Relaxed crystal structures

TlFeF4 (P21/m), relaxed in r2SCAN+U:
{"group": "P2_1/m", "cell": {"a": 3.912, "b": 7.663, "c": 6.489, "beta": 97.78}, "sites": [["Tl", "2e", 0.3527, 0.25, 0.5169], ["Fe", "2a", 0, 0, 0], ["F", "2b", 0.5, 0, 0], ["F", "2e", 0.0172, 0.25, 0.0682], ["F", "4f", 0.0676, 0.5496, 0.2887]]}

LaFeF6 (R-3), relaxed in r2SCAN+U:
{"group": "R-3", "cell": {"a": 6.932, "c": 6.876}, "sites": [["Fe", "3a", 0, 0, 0], ["La", "3b", 0, 0, 0.5], ["F", "18f", 0.1722, 0.2398, 0.1796]]}

FeGaF5 (C2/m), relaxed in r2SCAN+U:
{"group": "C2/m", "cell": {"a": 9.651, "b": 3.709, "c": 6.26, "beta": 128.49}, "sites": [["Fe", "2a", 0, 0, 0], ["Ga", "2d", 0, 0.5, 0.5], ["F", "2c", 0, 0, 0.5], ["F", "4i", 0.2525, 0, 0.2932], ["F", "4i", 0.4753, 0, 0.1755]]}

FeScF5 (C2/c), relaxed in r2SCAN+U:
{"group": "C2/c", "cell": {"a": 8.609, "b": 6.629, "c": 7.18, "beta": 113.53}, "sites": [["Fe", "4a", 0, 0, 0], ["Sc", "4e", 0, 0.5434, 0.25], ["F", "4e", 0, 0.8539, 0.25], ["F", "8f", 0.989, 0.3234, 0.0446], ["F", "8f", 0.2491, 0.0352, 0.135]]}

FeInF5 (C2/c), relaxed in r2SCAN+U:
{"group": "C2/c", "cell": {"a": 8.739, "b": 6.67, "c": 7.32, "beta": 113.76}, "sites": [["Fe", "4a", 0, 0, 0], ["In", "4e", 0, 0.546, 0.25], ["F", "4e", 0, 0.8638, 0.25], ["F", "8f", 0.9863, 0.319, 0.04], ["F", "8f", 0.2456, 0.0376, 0.134]]}
